Relaxed structures: RbLiZnO2

In RbLiZnO2, one Li atom in 5 was replaced by Na or Cd. All runs used one cell of 25 atoms, in which the atoms and the lattice relaxed.

RbLiZnO2 (I-4m2), relaxed in PBEsol:
{"group": "I-4m2", "cell": {"a": 3.479, "c": 11.423}, "sites": [["Li", "2c", 0, 0.5, 0.25], ["O", "4e", 0, 0, 0.3337], ["Rb", "2a", 0, 0, 0], ["Zn", "2d", 0, 0.5, 0.75]]}

Na substituting for Li in RbLiZnO2 (I-4m2), 1 in 5, relaxed in r2SCAN:
{"group": "I-4", "cell": {"a": 7.904, "c": 11.517}, "sites": [["Li", "8g", 0.0988, 0.2027, 0.2523], ["Na", "2d", 0, 0.5, 0.75], ["O", "4e", 0, 0, 0.3343], ["O", "8g", 0.0994, 0.699, 0.169], ["O", "8g", 0.109, 0.7181, 0.8323], ["Rb", "2a", 0, 0, 0], ["Rb", "8g", 0.108, 0.703, 0.4965], ["Zn", "2c", 0, 0.5, 0.25], ["Zn", "8g", 0.1007, 0.1942, 0.7505]]}

Na substituting for Li in RbLiZnO2 (I-4m2), 1 in 5, relaxed in PBEsol:
{"group": "I-4", "cell": {"a": 7.887, "c": 11.455}, "sites": [["Li", "8g", 0.099, 0.2027, 0.2527], ["Na", "2d", 0, 0.5, 0.75], ["O", "4e", 0, 0, 0.3355], ["O", "8g", 0.0992, 0.6989, 0.1676], ["O", "8g", 0.1093, 0.7186, 0.8336], ["Rb", "2a", 0, 0, 0], ["Rb", "8g", 0.1099, 0.7031, 0.496], ["Zn", "2c", 0, 0.5, 0.25], ["Zn", "8g", 0.1007, 0.1938, 0.7506]]}

Cd substituting for Li in RbLiZnO2 (I-4m2), 1 in 5, relaxed in r2SCAN:
{"group": "I-4", "cell": {"a": 8.003, "c": 11.795}, "sites": [["Cd", "2d", 0, 0.5, 0.75], ["Li", "8g", 0.101, 0.2044, 0.2533], ["O", "4e", 0, 0, 0.3321], ["O", "8g", 0.0983, 0.6984, 0.1721], ["O", "8g", 0.1097, 0.7229, 0.8373], ["Rb", "2a", 0, 0, 0], ["Rb", "8g", 0.1084, 0.7046, 0.4916], ["Zn", "2c", 0, 0.5, 0.25], ["Zn", "8g", 0.1015, 0.1872, 0.7524]]}

Cd substituting for Li in RbLiZnO2 (I-4m2), 1 in 5, relaxed in PBEsol:
{"group": "I-4", "cell": {"a": 7.98, "c": 11.721}, "sites": [["Cd", "2d", 0, 0.5, 0.75], ["Li", "8g", 0.1014, 0.2043, 0.2538], ["O", "4e", 0, 0, 0.3337], ["O", "8g", 0.098, 0.6986, 0.1707], ["O", "8g", 0.1093, 0.7223, 0.8386], ["Rb", "2a", 0, 0, 0], ["Rb", "8g", 0.1095, 0.7046, 0.492], ["Zn", "2c", 0, 0.5, 0.25], ["Zn", "8g", 0.1015, 0.1869, 0.7523]]}
